Relaxed surfaces of VTc4Si3 (I4/mcm)

Miller indices refer to the conventional cell with roughly a = 9.4 Å, c = 4.8 Å. A slab's termination, or an adsorbate's site, needn't be the most stable one. Unless it was free, the lattice is the bulk crystal's, which may come from another functional.

A (110) slab (24 Si, 32 Tc and 8 V atoms), relaxed in r2SCAN:
64
Lattice="7.0559 0 0 -3.1905 8.9369 0 0 0 27.8503" pbc="T T F"
Si 6.599 1.099 7.335
Si 5.757 3.372 7.322
Si 3.096 1.109 8.317
Si 1.573 5.583 8.266
Tc 1.076 2.937 8.44
Tc 1.951 8.286 8.432
Tc 3.498 3.725 8.468
Tc -0.355 7.397 8.561
Tc 0.997 0.296 9.175
Tc -0.619 4.876 9.169
Tc 3.662 6.339 9.234
Tc 5.238 1.88 9.286
Si 0.209 2.585 10.633
Si 4.443 4.156 10.615
Si -1.45 7.053 10.647
Si 2.852 8.531 10.627
V 3.509 0 10.657
V 2.73 2.227 10.651
V 1.902 4.493 10.657
V 1.099 6.68 10.657
Tc 0.899 0.331 11.875
Tc 5.33 1.905 11.895
Tc -0.676 4.787 11.88
Tc 3.694 6.349 11.904
Si 3.128 1.096 12.878
Tc 1.051 2.889 12.949
Tc 3.622 3.803 12.939
Si 1.509 5.602 12.886
Tc -0.553 7.373 12.945
Tc 2.044 8.291 12.969
Si -0.396 1.119 13.931
Si 5.857 3.349 13.92
Si -1.996 5.589 13.919
Si -2.79 7.817 13.932
Tc 1.839 0.665 14.912
Tc 4.41 1.58 14.901
Tc 0.226 5.114 14.881
Tc 2.824 6.032 14.905
Si 2.333 3.372 14.973
Si 0.761 7.803 14.964
Tc -1.424 7.056 15.946
Tc 0.13 2.563 15.955
Tc 4.561 4.138 15.975
Tc 2.947 8.618 15.97
Si 1.018 0.313 17.235
Si 5.252 1.883 17.218
V 2.731 2.241 17.2
V 1.952 4.469 17.194
Si -0.582 4.874 17.223
Si 3.72 6.352 17.203
V 1.171 6.726 17.193
V 0.369 8.912 17.193
Tc 0.223 2.589 18.564
Tc -1.392 7.066 18.616
Tc 4.464 4.173 18.675
Tc 2.89 8.529 18.681
Tc 2.625 6.008 19.289
Tc 1.962 0.743 19.382
Tc 4.385 1.532 19.411
Tc 0.319 5.12 19.419
Si 2.365 3.36 19.534
Si 0.697 7.822 19.585
Si -0.296 1.096 20.528
Si -1.138 3.37 20.515

A (110) slab (12 Si, 16 Tc and 4 V atoms), relaxed in r2SCAN with the first 12 atoms held:
32
Lattice="4.7447 0 0 2.3723 6.6452 0 0 0 26.842" pbc="T T F"
Tc 4.745 1.008 11.952
Tc 4.745 5.637 11.952
Tc 2.372 1.973 12.917
Si 4.745 3.323 12.862
Tc 2.372 4.672 12.917
Si 1.186 0 13.925
Si 3.558 0 13.925
Tc 4.745 1.973 14.933
Tc 4.745 4.672 14.933
Si 2.372 3.323 14.989
Tc 2.372 1.008 15.898
Tc 2.372 5.637 15.898
Si 1.186 0 7.266
Si 3.558 0 7.266
Si 4.745 3.323 8.326
Tc 2.372 2.051 8.393
Tc 2.372 4.594 8.393
Tc 4.745 1.024 9.246
Tc 4.745 5.621 9.246
Si 2.372 1.065 10.623
V 3.577 3.323 10.626
V 5.913 3.323 10.626
Si 2.372 5.58 10.623
Si 4.745 1.008 17.225
V 1.193 3.323 17.238
V 3.552 3.323 17.238
Si 4.745 5.637 17.225
Tc 2.372 1.112 18.579
Tc 2.372 5.533 18.579
Tc 4.745 2.092 19.313
Tc 4.745 4.553 19.313
Si 2.372 3.323 19.663

A (100) slab (18 Si, 24 Tc and 6 V atoms), relaxed in r2SCAN:
48
Lattice="4.7447 0 0 0 9.3977 0 0 0 29.1396" pbc="T T F"
Tc 2.372 0.65 7.717
Tc 0 8.747 7.717
Si 0 1.714 8.205
Si 2.372 7.683 8.205
Tc 2.372 2.548 9.254
Tc 0 6.85 9.254
Si 1.186 4.699 9.669
Si 3.558 4.699 9.669
V 1.186 0 9.927
V 3.558 0 9.927
Tc 0 2.59 10.529
Tc 2.372 6.808 10.529
Si 2.372 1.593 11.506
Si 0 7.805 11.506
Tc 2.372 4.051 11.917
Tc 0 5.347 11.917
Tc 0 0.732 12.477
Tc 2.372 8.665 12.477
Si 0 3.119 12.99
Si 2.372 6.279 12.99
Tc 2.372 2.105 13.848
Tc 0 7.293 13.848
Si 1.186 0 14.57
Si 3.558 0 14.57
V 1.186 4.699 14.57
V 3.558 4.699 14.57
Tc 0 2.105 15.291
Tc 2.372 7.293 15.291
Si 2.372 3.119 16.15
Si 0 6.279 16.15
Tc 2.372 0.732 16.662
Tc 0 8.665 16.662
Tc 0 4.051 17.223
Tc 2.372 5.347 17.223
Si 0 1.593 17.634
Si 2.372 7.805 17.634
Tc 2.372 2.59 18.61
Tc 0 6.808 18.61
V 1.186 0 19.212
V 3.558 0 19.212
Si 1.186 4.699 19.471
Si 3.558 4.699 19.471
Tc 0 2.548 19.886
Tc 2.372 6.85 19.886
Si 2.372 1.714 20.934
Si 0 7.683 20.934
Tc 0 0.65 21.422
Tc 2.372 8.747 21.422

A (101) slab (18 Si, 24 Tc and 6 V atoms), relaxed in r2SCAN:
48
Lattice="7.0559 0 0 0.7976 7.0107 0 0 0 26.6517" pbc="T T F"
Tc 1.353 4.132 7.671
Si 1.976 1.689 7.754
Si 5.432 0.639 7.862
V 6.083 5.07 8.02
Tc 4.187 2.874 8.101
Si 3.509 5.18 8.271
Tc 1.49 6.625 8.267
Tc 6.757 2.534 8.748
Tc 3.411 0.247 9.344
Si 0.573 4.647 9.956
Si 1.221 1.092 10.102
Tc 2.558 3.197 10.089
V 5.144 4.572 10.121
Tc 6.806 6.978 10.279
Si 4.732 2.06 10.458
Tc 2.547 5.71 10.895
Tc 6.911 2.659 11.471
Si 4.74 6.374 11.851
Tc 2.691 1.462 12.115
Si 0.403 0.342 12.252
V 4.313 3.863 12.264
Tc 6.884 5.259 12.454
Si 1.769 3.733 12.664
Tc 5.167 1.162 13.048
Tc 2.686 5.849 13.604
Si 6.084 3.277 13.987
Tc 0.969 1.752 14.197
V 3.54 3.147 14.387
Si 7.451 6.669 14.4
Tc 5.163 5.549 14.537
Si 3.113 0.636 14.8
Tc 0.943 4.352 15.181
Tc 5.307 1.3 15.756
Si 3.121 4.951 16.193
Tc 1.047 0.033 16.372
V 2.71 2.439 16.531
Si 6.632 5.919 16.55
Tc 5.296 3.814 16.563
Si 7.28 2.364 16.696
Tc 4.442 6.764 17.307
Tc 1.096 4.477 17.904
Tc 6.364 0.385 18.384
Si 4.345 1.831 18.381
V 1.771 1.94 18.631
Tc 3.666 4.136 18.551
Si 2.422 6.372 18.79
Si 5.877 5.322 18.897
Tc 6.5 2.879 18.981

A (001) slab (30 Si, 40 Tc and 10 V atoms), relaxed in r2SCAN with the first 32 atoms held:
80
Lattice="9.3977 0 0 0 9.3977 0 0 0 25.2355" pbc="T T F"
Tc 7.29 0.682 10.838
Si 3.101 1.597 10.838
Tc 0.682 2.108 10.838
Tc 5.381 2.591 10.838
Si 7.8 3.101 10.838
Tc 2.591 4.017 10.838
Tc 6.807 5.381 10.838
Si 1.597 6.296 10.838
Tc 4.017 6.807 10.838
Tc 8.716 7.29 10.838
Si 6.296 7.8 10.838
Tc 2.108 8.716 10.838
Si 0 0 12.025
V 4.699 0 12.025
V 0 4.699 12.025
Si 4.699 4.699 12.025
Tc 2.108 0.682 13.211
Si 6.296 1.597 13.211
Tc 8.716 2.108 13.211
Tc 4.017 2.591 13.211
Si 1.597 3.101 13.211
Tc 6.807 4.017 13.211
Tc 2.591 5.381 13.211
Si 7.8 6.296 13.211
Tc 5.381 6.807 13.211
Tc 0.682 7.29 13.211
Si 3.101 7.8 13.211
Tc 7.29 8.716 13.211
Si 0 0 14.397
V 4.699 0 14.397
V 0 4.699 14.397
Si 4.699 4.699 14.397
Si 0 0 7.245
Si 4.699 4.699 7.245
V 4.699 0 7.477
V 0 4.699 7.477
Tc 2.105 0.588 8.477
Si 6.374 1.675 8.512
Tc 8.81 2.105 8.477
Tc 4.111 2.593 8.477
Si 1.675 3.024 8.512
Tc 6.804 4.111 8.477
Tc 2.593 5.286 8.477
Si 7.722 6.374 8.512
Tc 5.286 6.804 8.477
Tc 0.588 7.292 8.477
Si 3.024 7.722 8.512
Tc 7.292 8.81 8.477
Si 0 0 9.623
V 4.699 0 9.642
V 0 4.699 9.642
Si 4.699 4.699 9.623
Tc 7.27 0.742 15.541
Si 3.142 1.557 15.527
Tc 0.742 2.128 15.541
Tc 5.441 2.571 15.541
Si 7.841 3.142 15.527
Tc 2.571 3.957 15.541
Tc 6.826 5.441 15.541
Si 1.557 6.255 15.527
Tc 3.957 6.826 15.541
Tc 8.656 7.27 15.541
Si 6.255 7.841 15.527
Tc 2.128 8.656 15.541
V 4.699 0 16.869
V 0 4.699 16.869
Si 0 0 17.002
Si 4.699 4.699 17.002
Tc 2.16 0.674 17.7
Tc 8.723 2.16 17.7
Tc 4.024 2.538 17.7
Tc 6.859 4.024 17.7
Tc 2.538 5.373 17.7
Tc 5.373 6.859 17.7
Tc 0.674 7.237 17.7
Tc 7.237 8.723 17.7
Si 6.29 1.591 18.01
Si 1.591 3.107 18.01
Si 7.806 6.29 18.01
Si 3.107 7.806 18.01

A (211) slab (24 Si, 32 Tc and 8 V atoms), relaxed in r2SCAN:
64
Lattice="7.0559 0 0 -2.3929 9.4384 0 0 0 27.2068" pbc="T T F"
Si 3.117 4.801 7.368
Tc 1.034 3.644 7.729
Si 5.912 2.301 7.99
Si -0.991 6.993 7.967
V 3.354 2.182 8.179
Tc 5.249 4.717 8.501
Tc 1.197 6.027 8.705
Tc 0.246 9.053 8.787
Tc 3.545 6.634 9.153
Tc 0.912 1.625 9.253
Si -2.084 8.646 9.342
Tc 5.14 0.276 9.361
V 2.726 3.828 9.683
Si 0.143 4.226 10.008
Tc 5.318 2.737 10.431
Tc -0.682 6.728 10.529
Si 1.513 7.914 10.493
Si 3.106 1.541 10.571
Si 4.482 5.214 10.939
Si 6.676 0.746 11.207
V 1.944 5.509 11.272
Tc 3.733 7.789 11.579
Tc -0.559 9.169 11.601
Tc 1.046 2.73 11.738
Tc 4.412 0.388 12.256
Tc -0.662 4.813 12.447
Tc 3.602 3.456 12.483
Si 5.859 2.363 12.815
V 1.144 7.073 12.857
Si -1.385 7.338 13.057
Si 2.332 1.652 13.569
Si 1.533 4.694 13.638
Tc 3.7 5.961 13.555
Tc 0.166 0.386 13.651
Si 2.858 8.447 14.15
V 0.329 8.712 14.35
Si 5.063 3.984 14.392
Tc 0.264 2.89 14.724
Tc 4.528 1.533 14.76
Tc -0.546 5.958 14.951
Tc 2.819 3.616 15.469
Tc 2.031 6.616 15.606
Tc 4.796 7.996 15.628
V 1.922 0.838 15.934
Si 4.245 5.601 15.999
Si 6.44 1.132 16.267
Si 0.759 4.805 16.636
Si -0.041 7.871 16.714
Tc 2.154 9.057 16.677
Tc 5.604 3.61 16.776
Si 3.722 2.12 17.199
V 1.14 2.519 17.524
Tc -1.275 6.071 17.846
Si 3.557 7.139 17.864
Tc 2.954 4.722 17.954
Tc -2.072 9.151 18.054
Tc 1.227 6.732 18.42
Tc 2.668 0.319 18.501
Tc 5.673 1.63 18.706
V 0.512 4.165 19.028
Si 5.01 4.045 19.217
Si 2.464 8.792 19.24
Tc 2.831 2.702 19.477
Si 0.748 1.545 19.838

A (112) slab (30 Si, 40 Tc and 10 V atoms), relaxed in r2SCAN:
80
Lattice="7.0559 0 0 0 13.2903 0 0 0 25.7311" pbc="T T F"
V 4.22 3.323 7.494
Si 1.75 3.323 7.771
Tc 1.731 8.727 7.966
Tc 1.731 11.208 7.966
Si 0.31 0.047 8.104
Si 0.31 6.598 8.104
Tc 2.647 1.075 8.157
Tc 2.647 5.57 8.157
Si 3.929 7.707 8.356
Si 3.929 12.229 8.356
Tc 5.195 1.007 8.848
Tc 5.195 5.638 8.848
Si 5.994 3.323 9.265
Tc 6.108 8.564 9.262
Tc 6.108 11.371 9.262
V 3.591 9.968 9.406
V 3.536 3.323 9.565
Tc 0.91 1.991 9.842
Tc 0.91 4.654 9.842
Si 0.941 9.968 9.986
Tc 1.866 7.661 10.221
Tc 1.866 12.275 10.221
Si 6.672 0.023 10.562
Si 6.672 6.622 10.562
Si 3.125 1.071 10.656
Si 3.125 5.574 10.656
Tc 4.376 7.627 11.074
Tc 4.376 12.308 11.074
Si 5.277 9.968 11.322
Tc 5.308 1.95 11.427
Tc 5.308 4.695 11.427
V 2.777 9.968 11.742
V 2.692 3.323 11.79
Tc 0.145 8.608 12.095
Tc 0.145 11.328 12.095
Si 0.169 3.323 12.162
Tc 1.071 1.006 12.375
Tc 1.071 5.639 12.375
Si 5.859 6.648 12.866
Si 2.332 7.717 12.866
Si 2.332 12.219 12.866
Si 5.859 13.288 12.866
Tc 3.592 1.006 13.356
Tc 3.592 5.639 13.356
Si 4.494 3.323 13.569
Tc 4.518 8.608 13.636
Tc 4.518 11.328 13.636
V 1.971 3.323 13.941
V 1.886 9.968 13.989
Tc 6.411 1.95 14.304
Tc 6.411 4.695 14.304
Si 6.442 9.968 14.409
Tc 0.287 7.627 14.657
Tc 0.287 12.308 14.657
Si 1.539 1.071 15.075
Si 1.539 5.574 15.075
Si 5.047 0.023 15.169
Si 5.047 6.622 15.169
Tc 2.797 7.661 15.51
Tc 2.797 12.275 15.51
Si 3.722 9.968 15.745
Tc 3.753 1.991 15.889
Tc 3.753 4.654 15.889
V 1.127 3.323 16.166
V 1.072 9.968 16.325
Si 5.725 3.323 16.467
Tc 5.611 8.564 16.469
Tc 5.611 11.371 16.469
Tc 6.524 1.007 16.883
Tc 6.524 5.638 16.883
Si 0.734 7.707 17.375
Si 0.734 12.229 17.375
Si 4.353 0.047 17.627
Tc 2.017 1.075 17.575
Tc 2.017 5.57 17.575
Si 4.353 6.598 17.627
Tc 2.932 8.727 17.765
Tc 2.932 11.208 17.765
Si 2.913 3.323 17.96
V 0.443 3.323 18.237

A (321) slab (30 Si, 40 Tc and 10 V atoms), relaxed in r2SCAN:
80
Lattice="7.0559 0 0 3.0678 12.9981 0 0 0 25.2966" pbc="T T F"
Si 8.268 10.432 7.084
Si 3.13 3.959 7.377
Si 6.065 6.113 7.44
Si 4.946 12.958 7.638
Tc 7.332 8.245 7.706
Tc 5.861 10.461 7.848
Tc 1.082 2.691 7.943
V 7.418 12.437 8.126
Tc 2.827 9.085 8.213
Si 5.945 1.434 8.31
Tc 8.238 5.28 8.345
Si 4.998 8.099 8.261
Tc 2.893 11.832 8.442
Tc 5.304 4.006 8.489
V 3.464 1.7 8.689
Tc 3.63 6.078 8.653
Si 8.624 7.549 9.562
Si 4.328 10.11 9.71
Tc 0.875 1.306 9.94
V 2.742 3.564 9.872
Tc 6.341 6.638 9.946
Tc 5.655 12.236 9.927
Si 7.172 4.046 10.097
Tc 6.779 9.408 10.18
Tc 5.191 0.031 10.36
Tc 3.697 7.865 10.732
Tc 5.299 2.626 10.77
Si 4.486 5.292 10.784
Tc 8.948 9.901 10.818
Si 3.393 11.996 10.874
V 1.941 5.506 10.963
Si 3.089 1.493 11.217
Si 6.95 11.553 11.887
Si 6.655 0.933 12.119
Tc 1.06 2.935 12.072
V 8.216 7.469 12.105
Tc 4.827 10.262 12.135
Si 5.692 7.776 12.174
Tc 6.405 5.201 12.361
Tc 3.647 3.847 12.583
Tc 4.882 12.992 12.714
Tc 9.18 11.637 12.935
Si 2.836 9.062 13.123
Tc 4.4 0.906 13.224
Si 5.862 2.908 13.177
Tc 3.701 6.577 13.162
V 7.369 9.37 13.191
Si 1.579 5.286 13.41
Si 2.372 2.347 14.079
V 6.588 11.333 14.333
Si 5.136 4.842 14.423
Tc 7.218 1.214 14.527
Tc 6.636 6.938 14.478
Si 4.042 11.546 14.513
Tc 4.832 8.974 14.565
Tc 7.326 3.809 14.937
Tc 8.805 7.431 15.117
Si 8.412 12.792 15.2
V 2.718 0.276 15.424
Tc 4.586 2.534 15.357
Tc 2.873 4.602 15.369
Tc 9.243 10.2 15.35
Si 4.201 6.728 15.586
Si 6.961 9.29 15.735
V 1.997 2.14 16.607
Tc 4.898 10.76 16.643
Tc 3.224 12.832 16.808
Tc 5.635 5.007 16.854
Si 6.571 2.406 16.986
Si 3.53 8.739 17.035
Tc 7.346 11.559 16.952
Tc 5.701 7.754 17.083
V 1.11 4.402 17.17
Tc 4.379 1.15 17.354
Tc 2.667 6.378 17.449
Tc 8.253 8.594 17.59
Si 3.583 3.881 17.659
Si 9.519 10.726 17.856
Si 5.398 12.879 17.92
Si 7.316 6.406 18.213
